Relaxed point defects in ZnGa3ON3 (P1)

Each is one defect in a periodic cell, named by the atoms that it adds and removes. Nearby atoms may have rearranged, and its site needn't be the most stable one. Unless it was free, the lattice is the bulk crystal's, which may come from another functional.

Ga in place of one O atom (Ga37N36O11Zn12, charge +1), loosely relaxed in r2SCAN:
96
Lattice="9.5924 -5.5389 0.0004 0.0018 11.0775 0.0001 6.3851 -0.0126 10.3934" pbc="T T T"
Zn 0.014 0.026 0.005
Zn 3.193 5.491 0.037
Ga 1.595 8.299 0.048
Ga 7.911 -2.824 0.051
Ga 9.507 0.016 0.097
Ga 3.035 0.196 0.072
Ga 7.976 2.747 0.067
Ga 1.461 2.784 0.077
Ga 4.728 2.768 0.058
Ga 6.333 5.443 0.078
Zn 6.649 0.23 0.215
N 7.9 -2.859 1.976
N 3.151 0.018 1.98
N 9.561 0.001 2.024
N 1.515 2.75 2.032
N 4.723 2.69 1.985
N 7.929 2.739 2.007
N 6.374 5.515 1.993
N 1.528 8.227 1.975
N 4.737 8.251 1.951
O 6.283 0.012 2.126
O 3.058 5.513 2.127
O 9.465 5.524 2.066
Ga 9.475 -3.698 2.645
Ga 4.66 -0.981 2.629
Zn 7.978 -1.017 2.6
Ga 3.152 1.82 2.647
Ga 9.545 1.834 2.645
Zn 4.777 4.553 2.582
Zn 11.165 4.552 2.562
Ga 6.334 7.332 2.642
Ga 3.112 7.402 2.641
Ga 11.063 -0.967 2.721
Ga 6.3 1.895 2.703
Ga 7.882 4.575 2.688
N 9.45 -3.784 4.558
N 4.723 -0.933 4.555
N 3.183 1.773 4.569
N 6.29 1.793 4.607
N 9.542 1.828 4.572
N 7.913 4.611 4.603
N 3.095 7.346 4.572
N 6.342 7.321 4.582
O 7.897 -0.976 4.68
N 11.101 -0.924 4.698
O 4.713 4.577 4.702
O 11.111 4.563 4.671
Zn 11.109 -2.928 5.062
Ga 12.719 0.038 5.237
Ga 9.473 0.059 5.208
Zn 7.911 2.739 5.217
Ga 11.113 2.671 5.249
Ga 12.769 5.511 5.242
Ga 7.905 8.186 5.247
Zn 4.736 8.277 5.193
Ga 6.245 -0.01 5.264
Ga 4.718 2.664 5.262
Ga 6.377 5.539 5.274
Ga 9.466 5.507 5.271
Zn 11.057 -1.112 6.997
N 12.673 5.459 7.149
O 11.105 -3.043 7.176
N 12.73 -0.055 7.236
N 6.36 -0.037 7.185
N 9.44 -0.019 7.157
N 4.704 2.718 7.197
N 11.114 2.704 7.187
N 6.246 5.502 7.193
N 9.554 5.459 7.184
N 7.919 8.253 7.187
O 7.906 2.642 7.284
O 4.717 8.165 7.286
Ga 12.757 -3.839 7.836
Zn 7.9 4.596 7.803
Zn 14.313 4.592 7.799
Ga 7.907 -0.974 7.85
Ga 14.315 -0.987 7.874
Ga 6.284 1.76 7.871
Ga 9.538 1.782 7.869
Ga 12.674 1.779 7.884
Ga 11.124 4.56 7.852
Ga 9.464 7.245 7.864
Ga 6.347 7.297 7.855
Ga 11.254 -0.85 9.374
N 12.811 -3.888 9.759
N 8.005 -0.968 9.784
N 14.337 -0.986 9.824
N 6.313 1.884 9.784
N 12.749 1.943 9.792
N 9.44 2 9.786
N 11.178 4.545 9.787
N 9.505 7.322 9.776
N 6.346 7.365 9.795
O 14.335 4.53 9.865
O 7.832 4.594 9.877
Ga 11.188 8.064 10.36

Ga in place of one O atom (Ga37N36O11Zn12, charge +3), loosely relaxed in r2SCAN:
96
Lattice="9.5924 -5.5389 0.0004 0.0018 11.0775 0.0001 6.3851 -0.0126 10.3934" pbc="T T T"
Ga 7.947 -2.823 0.04
Ga 7.912 2.643 0.022
Ga 1.528 2.664 0.039
Ga 4.749 2.727 0.035
Zn 3.203 5.499 0.024
Ga 6.291 5.482 0.044
Ga 9.521 -0.058 0.07
Ga 4.729 8.186 0.083
Ga 1.534 8.258 0.058
Ga 2.995 -0.062 0.176
Zn 6.528 -0.036 0.194
N 7.906 -2.875 1.959
N 3.147 -0.036 2.048
N 9.586 -0.039 1.999
N 1.546 2.694 1.997
N 4.742 2.653 1.952
N 7.921 2.696 1.963
N 6.378 5.512 1.952
O 9.464 5.488 2.041
N 1.524 8.192 1.979
N 4.734 8.236 2.011
O 6.297 -0.032 2.148
O 3.077 5.495 2.111
Zn 4.797 4.523 2.54
Ga 9.475 -3.736 2.59
Zn 8.001 -1.034 2.596
Ga 11.088 -1.007 2.65
Ga 3.184 1.781 2.622
Ga 9.535 1.786 2.624
Ga 7.875 4.542 2.636
Zn 11.14 4.512 2.593
Ga 6.347 7.312 2.637
Ga 4.685 -0.999 2.669
Ga 6.315 1.845 2.675
Ga 3.111 7.379 2.65
N 9.453 -3.794 4.524
N 4.752 -0.931 4.591
N 3.222 1.767 4.561
N 6.312 1.785 4.584
N 9.555 1.789 4.572
N 7.93 4.599 4.563
N 3.106 7.337 4.582
N 6.366 7.313 4.568
O 7.953 -0.974 4.7
N 11.134 -0.964 4.68
O 4.731 4.571 4.671
O 11.124 4.568 4.682
Zn 11.125 -2.981 4.867
Zn 4.765 8.271 5.145
Ga 9.541 0.027 5.22
Ga 12.739 0.022 5.19
Ga 4.758 2.667 5.234
Zn 7.925 2.734 5.167
Ga 11.116 2.676 5.205
Ga 6.395 5.527 5.238
Ga 9.466 5.503 5.235
Ga 12.793 5.51 5.235
Ga 7.916 8.188 5.221
Ga 6.291 -0.008 5.253
Ga 11.159 -1.567 6.881
N 11.129 2.742 7.148
N 9.627 -0.115 7.21
N 12.703 -0.106 7.176
N 6.438 -0.018 7.172
N 4.756 2.738 7.171
N 6.265 5.512 7.156
N 9.58 5.521 7.16
N 12.681 5.533 7.157
N 7.926 8.271 7.163
O 7.935 2.666 7.269
O 4.774 8.222 7.255
Ga 12.827 -3.783 7.845
Ga 9.528 1.834 7.8
Ga 12.762 1.886 7.764
Zn 7.914 4.628 7.804
Ga 11.135 4.596 7.836
Zn 14.363 4.659 7.787
Ga 6.365 7.291 7.841
Ga 7.956 -0.978 7.864
Ga 14.352 -0.974 7.866
Ga 6.319 1.762 7.866
Ga 9.384 7.251 7.895
Zn 11.253 0.111 8.605
N 12.673 1.749 9.701
N 12.71 -3.75 9.76
N 7.955 -1.032 9.783
N 14.387 -1.023 9.786
N 9.546 1.735 9.754
N 6.325 1.822 9.775
N 11.165 4.511 9.761
O 14.247 4.475 9.831
N 6.331 7.307 9.774
N 9.526 7.373 9.776
O 7.899 4.502 9.863
O 11.073 -1.005 10.114
Zn 15.938 5.475 10.376

Ga in place of one O atom (Ga37N36O11Zn12, charge -1), loosely relaxed in r2SCAN:
96
Lattice="9.5924 -5.5389 0.0004 0.0018 11.0775 0.0001 6.3851 -0.0126 10.3934" pbc="T T T"
Ga 7.958 -2.827 0.045
Ga 3.082 0.001 0.035
Zn 3.215 5.548 0.036
Ga 1.569 8.317 0.029
Ga 1.534 2.698 0.058
Ga 7.93 2.711 0.063
Ga 4.744 2.767 0.058
Ga 6.31 5.528 0.08
Ga 4.735 8.245 0.074
N 3.141 0.037 1.946
O 6.154 0.084 1.946
N 9.658 0.058 1.906
N 7.922 -2.807 2.011
Zn 7.917 -0.834 2.029
N 4.704 2.73 1.978
N 7.933 2.743 2.004
N 1.522 2.763 1.998
N 6.397 5.56 1.987
N 1.548 8.266 1.961
N 4.757 8.304 2.012
O 3.102 5.571 2.073
O 9.454 5.561 2.051
Zn 4.791 4.586 2.596
Zn 11.159 4.586 2.579
Ga 9.51 -3.661 2.713
Ga 4.636 -0.927 2.664
Ga 11.106 -0.936 2.692
Ga 3.138 1.837 2.655
Ga 9.572 1.843 2.659
Ga 6.283 1.901 2.681
Ga 7.89 4.584 2.688
Ga 3.122 7.432 2.67
Ga 6.352 7.361 2.708
Ga 7.955 -0.978 4.411
N 9.563 -3.886 4.603
N 4.538 -0.895 4.574
N 11.343 -0.895 4.591
N 3.124 1.834 4.586
N 6.206 1.914 4.591
N 9.668 1.915 4.577
N 7.944 4.562 4.607
N 6.321 7.193 4.622
N 3.163 7.371 4.587
O 4.757 4.586 4.687
O 11.126 4.59 4.666
Zn 11.074 -2.761 5.184
Ga 6.099 0.062 5.167
Ga 9.776 0.075 5.195
Zn 7.943 2.644 5.17
Ga 11.208 2.73 5.246
Zn 4.811 8.322 5.173
Ga 12.792 0.059 5.284
Ga 4.655 2.728 5.264
Ga 6.398 5.451 5.296
Ga 9.489 5.451 5.285
Ga 12.682 5.603 5.274
Ga 7.941 8.044 5.286
N 6.363 -0.005 7.137
N 9.524 0.009 7.154
N 12.81 0.007 7.219
N 4.712 2.751 7.216
N 11.153 2.755 7.187
N 6.292 5.494 7.224
N 9.592 5.496 7.207
N 12.669 5.54 7.197
N 7.946 8.211 7.242
O 11.126 -2.865 7.305
O 7.937 2.663 7.285
O 4.754 8.222 7.285
Ga 7.948 -0.958 7.755
Zn 11.138 -0.904 7.77
Ga 6.305 1.775 7.835
Ga 9.575 1.787 7.825
Zn 7.951 4.606 7.799
Zn 14.329 4.64 7.78
Ga 6.363 7.311 7.839
Ga 12.743 -3.752 7.859
Ga 14.336 -0.954 7.893
Ga 12.717 1.816 7.858
Ga 11.145 4.586 7.875
Ga 9.513 7.292 7.884
N 7.977 -0.978 9.723
N 12.729 -3.719 9.798
O 11.06 -1.006 9.849
N 9.533 1.833 9.77
N 6.333 1.862 9.765
N 12.724 1.908 9.765
N 11.185 4.563 9.802
N 6.333 7.387 9.771
N 9.543 7.399 9.799
N 14.378 -0.976 9.864
O 7.916 4.532 9.856
O 14.279 4.549 9.868
Zn 12.711 0.032 10.294
Zn 6.394 -0.021 10.382
Ga 15.965 0.019 10.392

Ga in place of one O atom (Ga37N36O11Zn12, charge -3), loosely relaxed in r2SCAN:
96
Lattice="9.5924 -5.5389 0.0004 0.0018 11.0775 0.0001 6.3851 -0.0126 10.3934" pbc="T T T"
Ga 3.099 -0.009 0.041
Zn 3.201 5.549 0.047
Ga 1.563 8.307 0.03
Ga 1.541 2.716 0.075
Ga 7.933 2.697 0.078
Ga 4.762 2.757 0.083
Ga 6.301 5.532 0.09
Ga 4.741 8.245 0.075
N 7.942 -2.971 1.845
N 9.686 0.035 1.849
O 6.151 0.071 1.9
N 3.155 0.02 1.959
N 4.723 2.704 2
N 7.937 2.715 2.016
N 1.533 2.759 2.01
N 6.382 5.529 1.992
O 9.476 5.511 2.043
N 1.548 8.238 1.96
N 4.763 8.299 2.012
O 3.111 5.559 2.089
Zn 7.99 -1.007 2.212
Zn 4.788 4.562 2.606
Zn 1.583 10.097 2.574
Ga 9.496 -3.686 2.67
Ga 4.694 -0.918 2.685
Ga 11.083 -0.933 2.707
Ga 3.141 1.824 2.658
Ga 6.304 1.829 2.709
Ga 9.57 1.785 2.662
Ga 7.894 4.562 2.675
Ga 3.133 7.428 2.671
Ga 6.384 7.359 2.671
Ga 7.908 -0.894 4.4
N 9.55 -3.881 4.568
N 4.559 -0.86 4.596
N 11.295 -0.863 4.606
N 3.101 1.845 4.593
N 6.191 1.932 4.619
N 9.675 1.92 4.58
N 7.94 4.567 4.598
N 6.331 7.207 4.589
N 3.169 7.391 4.589
O 4.735 4.604 4.688
O 11.121 4.596 4.665
Zn 11.042 -2.737 5.162
Zn 7.944 2.642 5.159
Ga 11.203 2.734 5.246
Ga 7.945 8.124 5.213
Zn 4.833 8.35 5.154
Ga 6.15 0.071 5.305
Ga 9.681 0.074 5.279
Ga 12.761 0.074 5.272
Ga 4.641 2.737 5.252
Ga 6.395 5.471 5.268
Ga 9.483 5.468 5.268
Ga 12.683 5.605 5.265
N 12.805 0.026 7.201
N 4.697 2.766 7.203
N 11.15 2.773 7.194
N 6.292 5.514 7.194
N 9.587 5.516 7.194
N 12.647 5.543 7.187
N 7.946 8.236 7.211
O 11.115 -2.849 7.286
N 6.305 0.021 7.277
N 9.548 0.041 7.253
O 7.946 2.679 7.278
O 4.745 8.237 7.275
Ga 7.94 -0.929 7.74
Ga 12.726 -3.749 7.833
Zn 11.154 -0.892 7.795
Zn 7.946 4.623 7.785
Zn 14.286 4.645 7.832
Ga 6.367 7.335 7.817
Ga 14.332 -0.933 7.854
Ga 6.302 1.812 7.85
Ga 9.58 1.814 7.867
Ga 12.714 1.825 7.857
Ga 11.128 4.601 7.879
Ga 9.499 7.316 7.875
N 7.989 -0.987 9.733
N 12.71 -3.733 9.759
N 14.388 -0.988 9.791
N 9.542 1.843 9.808
N 6.37 1.88 9.754
N 12.731 1.9 9.762
O 7.928 4.528 9.825
N 11.176 4.555 9.809
N 6.328 7.389 9.752
N 9.544 7.397 9.795
O 11.079 -1.014 9.856
O 14.267 4.544 9.905
Zn 12.76 0.013 10.321
Ga 14.346 -2.85 10.367
Zn 6.4 -0.009 10.362
Ga 15.948 0.002 10.372

Ga in place of one O atom (Ga37N36O11Zn12, charge +2, atomic moments summing to 0.7 μB), loosely relaxed in r2SCAN:
96
Lattice="9.5924 -5.5389 0.0004 0.0018 11.0775 0.0001 6.3851 -0.0126 10.3934" pbc="T T T"
Zn 9.581 -5.531 0.007
Zn 3.213 5.527 0.038
Ga 4.788 8.133 0.021
Ga 7.935 -2.826 0.061
Ga 9.545 0.002 0.097
Ga 2.991 0.119 0.06
Ga 7.963 2.731 0.066
Ga 1.483 2.753 0.072
Ga 4.73 2.761 0.071
Ga 6.31 5.469 0.08
Ga 1.58 8.296 0.056
Zn 6.721 0.185 0.283
N 3.181 0 1.948
N 7.908 -2.862 1.981
N 9.574 0.001 2.025
N 1.528 2.738 2.026
N 4.73 2.693 1.993
N 7.928 2.739 2.003
N 6.372 5.525 1.992
N 1.54 8.229 1.981
N 4.741 8.268 1.971
O 3.066 5.523 2.128
O 9.474 5.518 2.066
O 6.292 0.008 2.155
Ga 9.482 -3.705 2.642
Zn 7.999 -1.025 2.612
Ga 3.166 1.807 2.633
Ga 9.549 1.841 2.637
Zn 4.779 4.557 2.588
Zn 1.584 10.093 2.572
Ga 4.673 -0.978 2.657
Ga 11.077 -0.973 2.706
Ga 6.306 1.9 2.714
Ga 7.881 4.577 2.682
Ga 6.342 7.335 2.651
Ga 3.114 7.402 2.665
N 9.446 -3.785 4.558
N 4.715 -0.934 4.572
N 3.193 1.764 4.56
N 6.292 1.795 4.615
N 9.539 1.85 4.562
N 7.905 4.616 4.598
N 3.093 7.337 4.602
N 6.336 7.325 4.585
O 7.887 -0.977 4.677
N 11.088 -0.925 4.694
O 4.694 4.582 4.726
O 11.111 4.572 4.672
Zn 11.116 -2.957 5.023
Ga 9.439 0.085 5.173
Zn 7.906 2.751 5.22
Ga 7.9 8.185 5.246
Zn 4.737 8.278 5.203
Ga 6.24 -0.009 5.266
Ga 12.704 0.029 5.253
Ga 4.719 2.662 5.264
Ga 11.108 2.681 5.251
Ga 6.372 5.543 5.272
Ga 9.457 5.506 5.272
Ga 12.765 5.512 5.254
Zn 10.957 -1.153 6.843
N 9.412 -0.006 7.13
O 11.105 -3.025 7.213
N 6.347 -0.039 7.185
N 4.703 2.717 7.2
N 11.109 2.71 7.19
N 6.233 5.506 7.191
N 9.546 5.47 7.189
N 12.663 5.468 7.162
N 7.914 8.252 7.186
N 12.657 -0.101 7.334
O 7.903 2.65 7.294
O 4.704 8.159 7.303
Ga 12.757 -3.831 7.838
Ga 7.893 -0.976 7.836
Zn 7.894 4.603 7.802
Zn 14.304 4.596 7.798
Ga 14.329 -0.999 7.882
Ga 6.284 1.756 7.869
Ga 9.529 1.785 7.851
Ga 12.667 1.795 7.888
Ga 11.112 4.567 7.854
Ga 6.345 7.296 7.857
Ga 9.46 7.254 7.864
Ga 11.429 -0.679 9.13
N 12.778 -3.82 9.767
N 7.977 -0.986 9.769
N 14.381 -0.999 9.827
N 6.321 1.867 9.783
N 9.472 1.919 9.783
N 12.727 1.871 9.809
N 11.174 4.536 9.789
N 6.347 7.356 9.797
N 9.53 7.382 9.776
O 14.299 4.524 9.866
O 7.877 4.576 9.882

Ga in place of one O atom (Ga37N36O11Zn12, charge -2, atomic moments summing to 0.7 μB), loosely relaxed in r2SCAN:
96
Lattice="9.5924 -5.5389 0.0004 0.0018 11.0775 0.0001 6.3851 -0.0126 10.3934" pbc="T T T"
Ga 3.09 -0.005 0.038
Zn 3.208 5.548 0.042
Ga 1.566 8.31 0.029
Ga 1.533 2.709 0.068
Ga 7.931 2.701 0.071
Ga 4.753 2.76 0.073
Ga 6.304 5.529 0.082
Ga 4.74 8.244 0.073
N 7.929 -2.907 1.901
N 9.665 0.045 1.881
O 6.164 0.068 1.926
N 3.149 0.027 1.953
N 4.715 2.712 1.991
N 7.935 2.726 2.01
N 1.526 2.761 2.006
N 6.386 5.538 1.986
O 9.465 5.531 2.043
N 1.549 8.25 1.96
N 4.761 8.303 2.01
O 3.104 5.565 2.081
Zn 7.955 -0.939 2.155
Zn 4.787 4.57 2.6
Zn 11.167 4.572 2.576
Ga 9.495 -3.676 2.683
Ga 4.668 -0.921 2.676
Ga 11.091 -0.934 2.702
Ga 3.138 1.83 2.656
Ga 9.573 1.813 2.664
Ga 6.295 1.857 2.695
Ga 7.892 4.57 2.68
Ga 3.129 7.431 2.67
Ga 6.37 7.355 2.682
Ga 7.932 -0.925 4.426
N 9.553 -3.882 4.579
N 4.553 -0.873 4.586
N 11.315 -0.876 4.6
N 3.11 1.842 4.589
N 6.199 1.926 4.605
N 9.675 1.923 4.582
N 7.942 4.565 4.601
N 6.326 7.201 4.6
N 3.169 7.385 4.588
O 4.745 4.599 4.685
O 11.125 4.597 4.665
Zn 11.054 -2.747 5.172
Ga 6.129 0.07 5.239
Ga 9.727 0.078 5.249
Zn 7.945 2.643 5.166
Ga 11.208 2.737 5.247
Ga 7.941 8.087 5.248
Zn 4.827 8.341 5.162
Ga 12.776 0.07 5.275
Ga 4.647 2.736 5.254
Ga 6.397 5.463 5.28
Ga 9.486 5.461 5.274
Ga 12.683 5.605 5.267
N 6.333 0.011 7.211
N 9.54 0.03 7.219
N 12.808 0.02 7.207
N 4.704 2.761 7.205
N 11.153 2.765 7.193
N 6.293 5.505 7.206
N 9.59 5.506 7.2
N 12.659 5.543 7.189
N 7.947 8.221 7.227
O 11.119 -2.853 7.295
O 7.942 2.673 7.284
O 4.751 8.232 7.281
Ga 7.944 -0.943 7.747
Ga 12.734 -3.749 7.84
Zn 11.15 -0.895 7.788
Ga 6.303 1.795 7.841
Zn 7.948 4.617 7.793
Zn 14.309 4.646 7.806
Ga 6.366 7.323 7.828
Ga 14.333 -0.942 7.869
Ga 9.577 1.806 7.852
Ga 12.717 1.821 7.859
Ga 11.138 4.595 7.876
Ga 9.507 7.304 7.879
N 7.983 -0.984 9.729
N 12.717 -3.729 9.77
N 14.382 -0.985 9.816
N 9.535 1.841 9.793
N 6.352 1.87 9.755
N 12.727 1.9 9.765
O 7.918 4.534 9.844
N 11.179 4.557 9.805
N 6.329 7.384 9.763
N 9.544 7.397 9.797
O 11.072 -1.009 9.857
O 14.273 4.544 9.886
Zn 12.745 0.018 10.317
Ga 14.343 -2.846 10.392
Zn 6.397 -0.015 10.369
Ga 15.946 0.006 10.389

Ga in place of one N atom (Ga37N35O12Zn12, charge +2), loosely relaxed in r2SCAN:
96
Lattice="9.5924 -5.5389 0.0004 0.0018 11.0775 0.0001 6.3851 -0.0126 10.3934" pbc="T T T"
Zn 6.377 0.025 0.048
Zn 3.198 5.552 0.014
Ga 1.552 8.272 0.045
Ga 3.091 -0.007 0.097
Ga 9.48 0.016 0.07
Ga 7.904 2.675 0.058
Ga 4.753 2.758 0.068
Ga 6.265 5.512 0.071
Ga 4.688 8.238 0.051
Ga 9.43 -3.842 1.7
N 7.871 -2.83 1.936
O 9.439 5.376 1.89
N 3.164 0.008 2.011
N 9.563 0.002 1.983
N 4.704 2.69 2.005
N 7.909 2.707 1.998
N 6.37 5.541 1.984
N 1.527 8.208 1.969
N 4.729 8.281 1.995
O 6.271 -0.013 2.096
N 1.49 2.711 2.059
O 3.072 5.519 2.074
Zn 7.986 -0.979 2.61
Zn 4.776 4.559 2.589
Zn 1.584 10.069 2.572
Ga 4.683 -0.961 2.685
Ga 11.063 -0.93 2.673
Ga 3.149 1.803 2.672
Ga 6.294 1.849 2.677
Ga 9.539 1.821 2.653
Ga 7.851 4.534 2.651
Ga 6.328 7.347 2.65
Ga 3.11 7.4 2.653
Ga 9.889 -3.575 4.17
N 4.743 -0.863 4.608
N 11.172 -0.798 4.588
N 3.1 1.841 4.631
N 9.569 1.835 4.59
N 6.279 1.852 4.602
N 7.94 4.613 4.572
N 3.177 7.36 4.568
N 6.434 7.394 4.579
O 7.874 -0.773 4.685
O 11.239 4.448 4.664
O 4.767 4.615 4.7
Ga 7.918 -2.653 5.245
Zn 7.935 2.738 5.222
Ga 9.589 5.349 5.189
Zn 4.783 8.324 5.196
Ga 6.247 0.083 5.315
Ga 9.574 0.061 5.273
Ga 12.761 0.082 5.27
Ga 11.174 2.618 5.256
Ga 4.756 2.726 5.277
Ga 12.764 5.537 5.274
Ga 6.443 5.596 5.266
Zn 11.495 -2.433 5.515
N 9.602 5.533 7.12
N 6.374 0.011 7.25
N 9.497 0.004 7.182
N 12.776 -0.004 7.185
N 11.13 2.732 7.19
N 4.727 2.75 7.232
N 6.293 5.55 7.171
N 12.668 5.531 7.179
N 7.921 8.306 7.179
O 4.73 8.216 7.28
O 11.141 -2.822 7.37
O 7.912 2.688 7.365
Ga 7.965 -0.937 7.838
Ga 14.339 -0.908 7.835
Ga 9.564 1.793 7.85
Ga 11.134 4.582 7.844
Zn 14.302 4.617 7.774
Zn 7.943 4.67 7.771
Ga 6.355 7.341 7.838
Ga 9.479 7.32 7.837
Ga 12.757 -3.784 7.872
Zn 11.131 -0.825 7.895
Ga 6.294 1.799 7.92
Ga 12.7 1.795 7.879
N 12.687 -3.738 9.786
N 8.026 -1.014 9.76
N 14.354 -0.936 9.764
N 9.535 1.814 9.797
N 12.7 1.859 9.788
N 11.146 4.544 9.781
O 14.211 4.51 9.84
N 6.321 7.369 9.777
N 9.51 7.386 9.751
O 11.071 -0.986 9.915
N 6.302 1.856 9.949
O 7.864 4.565 9.87
Zn 6.352 10.888 10.177
Ga 14.192 -2.704 10.367
Ga 7.988 2.753 10.386

Ga in place of one N atom (Ga37N35O12Zn12, charge +4), loosely relaxed in r2SCAN:
96
Lattice="9.5924 -5.5389 0.0004 0.0018 11.0775 0.0001 6.3851 -0.0126 10.3934" pbc="T T T"
Zn 6.381 0.019 0.039
Ga 9.464 0.01 0.035
Ga 4.756 2.735 0.027
Ga 7.9 2.67 0.023
Ga 1.533 8.274 0.043
Ga 3.066 -0.015 0.093
Ga 6.281 5.492 0.076
Ga 4.694 8.226 0.053
Ga 9.413 -3.76 1.883
N 7.848 -2.793 1.942
N 3.161 0.005 2.008
N 9.544 0.016 1.955
N 4.731 2.694 1.972
N 7.917 2.733 1.973
N 6.383 5.541 1.984
O 9.471 5.478 2.027
N 1.504 8.225 1.967
N 4.727 8.288 1.994
O 6.269 0.004 2.082
N 1.512 2.721 2.083
O 3.082 5.537 2.091
Zn 4.79 4.558 2.54
Zn 7.962 -0.95 2.576
Ga 11.069 -0.879 2.573
Ga 3.21 1.796 2.609
Ga 9.522 1.829 2.629
Ga 6.318 1.859 2.638
Ga 7.87 4.555 2.635
Ga 6.318 7.348 2.619
Ga 3.102 7.435 2.608
Zn 1.588 10.073 2.559
Ga 4.689 -0.958 2.662
Ga 10.6 -3.081 4.253
N 3.11 7.389 4.533
N 11.066 -1.027 4.555
N 4.713 -0.859 4.588
N 6.298 1.809 4.566
N 9.55 1.789 4.569
N 2.991 1.887 4.62
N 7.954 4.652 4.561
N 6.399 7.357 4.553
O 7.912 -0.932 4.679
O 4.74 4.594 4.659
O 11.127 4.588 4.664
Ga 12.744 0.112 5.165
Ga 4.794 2.691 5.23
Zn 7.935 2.738 5.209
Ga 11.108 2.664 5.232
Ga 6.403 5.568 5.247
Zn 4.751 8.325 5.175
Ga 6.258 0.03 5.294
Ga 9.547 0.023 5.274
Ga 9.5 5.381 5.322
Ga 12.75 5.556 5.279
Ga 7.856 8.3 5.258
Zn 11.995 -2.117 5.987
N 12.716 -0.114 7.094
N 6.271 5.524 7.145
N 6.361 -0.018 7.218
N 9.466 -0.005 7.175
N 4.682 2.72 7.186
N 11.103 2.723 7.162
N 9.587 5.531 7.189
N 12.668 5.496 7.175
O 4.711 8.164 7.243
N 7.943 8.268 7.161
O 7.882 2.683 7.332
O 11.138 -2.852 7.501
Ga 7.936 -0.955 7.836
Ga 14.33 -0.94 7.82
Ga 9.528 1.792 7.833
Ga 12.67 1.756 7.824
Zn 14.306 4.575 7.777
Zn 7.907 4.65 7.802
Ga 6.344 7.31 7.826
Ga 12.763 -3.859 7.936
Ga 6.279 1.767 7.91
Ga 11.141 4.556 7.858
Ga 9.478 7.313 7.893
Zn 11.047 -0.797 7.995
N 14.34 -0.952 9.737
N 12.701 1.836 9.733
N 12.697 -3.758 9.822
N 7.994 -1.014 9.76
N 9.521 1.805 9.784
N 11.156 4.532 9.783
O 14.236 4.51 9.844
N 6.319 7.36 9.755
N 9.498 7.383 9.791
O 11.062 -0.986 9.949
N 6.287 1.855 9.924
O 7.862 4.549 9.886
Zn 6.353 10.939 10.257
Ga 14.206 -2.718 10.379
Ga 7.957 2.723 10.363
Zn 9.588 5.524 10.39

Ga in place of one N atom (Ga37N35O12Zn12, charge -2), loosely relaxed in r2SCAN:
96
Lattice="9.5924 -5.5389 0.0004 0.0018 11.0775 0.0001 6.3851 -0.0126 10.3934" pbc="T T T"
Ga 7.953 -2.843 0.042
Zn 6.404 -0.033 0.013
Zn 3.15 5.498 0.024
Ga 4.73 8.207 0.039
Zn 9.609 -5.512 0.056
Ga 3.131 -0.02 0.054
Ga 9.521 -0.036 0.082
Ga 4.742 2.695 0.065
Ga 7.933 2.679 0.067
Ga 6.276 5.491 0.071
Ga 1.564 8.285 0.058
Ga 1.594 2.737 1.939
N 7.777 -2.899 1.965
N 3.307 -0.119 1.954
N 9.529 0.13 1.996
N 4.889 2.613 1.986
N 7.953 2.74 1.998
N 6.315 5.486 1.99
N 4.739 8.248 1.976
N 1.541 8.285 1.993
O 6.344 -0.058 2.086
O 9.384 5.413 2.085
O 3.138 5.679 2.08
Zn 8.075 -1.06 2.533
Zn 4.684 4.482 2.537
Zn 1.6 10.187 2.54
Ga 6.273 7.289 2.647
Ga 9.341 -3.761 2.708
Ga 4.773 -1.034 2.661
Ga 11.088 -0.762 2.745
Ga 3.349 1.677 2.699
Ga 6.416 1.791 2.669
Ga 9.557 1.897 2.658
Ga 7.814 4.533 2.676
Ga 3.124 7.475 2.671
N 4.757 -0.955 4.586
N 6.335 1.76 4.595
N 9.567 1.816 4.598
N 7.907 4.604 4.603
N 3.122 7.349 4.591
N 6.338 7.319 4.584
N 9.432 -3.78 4.658
O 7.938 -0.994 4.662
N 11.138 -0.842 4.688
N 3.228 1.729 4.66
O 4.718 4.566 4.672
O 11.139 4.58 4.671
Zn 11.138 -2.814 5.002
Ga 6.3 -0.045 5.24
Ga 4.752 2.66 5.235
Zn 7.937 2.73 5.205
Ga 11.144 2.682 5.229
Ga 6.357 5.534 5.247
Zn 4.744 8.262 5.235
Ga 9.558 0.008 5.261
Ga 12.695 0.023 5.304
Ga 9.477 5.514 5.266
Ga 12.808 5.495 5.296
Ga 7.896 8.19 5.276
N 6.38 -0.076 7.144
N 9.462 -0.064 7.157
N 12.794 -0.025 7.218
N 4.714 2.739 7.159
N 11.16 2.724 7.155
N 6.253 5.521 7.151
N 9.603 5.495 7.174
N 12.688 5.473 7.21
N 7.914 8.26 7.211
O 11.126 -2.896 7.263
O 7.938 2.637 7.289
O 4.743 8.197 7.312
Zn 7.922 4.643 7.701
Ga 12.742 -3.784 7.818
Zn 11.129 -0.945 7.764
Ga 6.259 1.725 7.764
Ga 9.608 1.726 7.765
Zn 14.341 4.615 7.849
Ga 9.507 7.298 7.847
Ga 7.927 -0.967 7.867
Ga 14.341 -0.976 7.874
Ga 12.706 1.765 7.885
Ga 11.128 4.552 7.87
Ga 6.361 7.292 7.868
N 9.62 1.735 9.646
N 6.248 1.79 9.625
O 7.856 4.637 9.677
N 12.709 -3.768 9.76
N 7.978 -0.993 9.796
O 11.101 -1.042 9.836
N 14.387 -1.024 9.805
N 12.742 1.834 9.786
N 11.149 4.506 9.801
N 6.338 7.349 9.793
N 9.521 7.38 9.765
O 14.271 4.517 9.891
Ga 7.909 2.667 10.135
